Relaxed crystal structures

Cs3HgI5 (I4/mcm), relaxed in PBE:
{"group": "I4/mcm", "cell": {"a": 10.515, "c": 17.157}, "sites": [["Cs", "4a", 0, 0, 0.25], ["Cs", "8h", 0.6558, 0.1558, 0], ["Hg", "4b", 0, 0.5, 0.25], ["I", "4c", 0, 0, 0], ["I", "16l", 0.1506, 0.6506, 0.1486]]}

HgAu2I4 (I41/a), relaxed in PBE:
{"group": "I4_1/a", "origin": 1, "cell": {"a": 11.7, "c": 21.912}, "sites": [["Hg", "4a", 0, 0, 0], ["Au", "8c", 0, 0.25, 0.125], ["I", "16f", 0.1568, 0.1312, 0.0727]]}

HgAuI3 (I4122), relaxed in PBE:
{"group": "I4_122", "cell": {"a": 17.533, "c": 20.214}, "sites": [["Hg", "8d", 0.0772, 0.0772, 0], ["Au", "8f", 0.0486, 0.25, 0.125], ["I", "8c", 0, 0, 0.1068], ["I", "16g", 0.0483, 0.2377, -0.0018]]}

Hg2Au7I11 (C2), relaxed in PBE:
{"group": "C2", "cell": {"a": 32.377, "b": 18.339, "c": 8.888, "beta": 123.46}, "sites": [["Hg", "4c", 0.8518, 0, 0.0961], ["Au", "2b", 0, -0.0144, 0.5], ["Au", "4c", 0.9508, 0.9672, -0.0229], ["Au", "4c", 0.7966, 0.2042, 0.0341], ["Au", "4c", 0.7542, 0.3435, 1.0637], ["I", "4c", 0.9174, -0.013, 0.4791], ["I", "4c", 0.898, 0.0786, -0.0532], ["I", "4c", 0.763, 0.0744, 0.01], ["I", "4c", 0.8234, 0.8586, -0.0734], ["I", "4c", 0.8335, 0.3331, 0.0572], ["I", "2a", 0, 0.8504, 0]]}
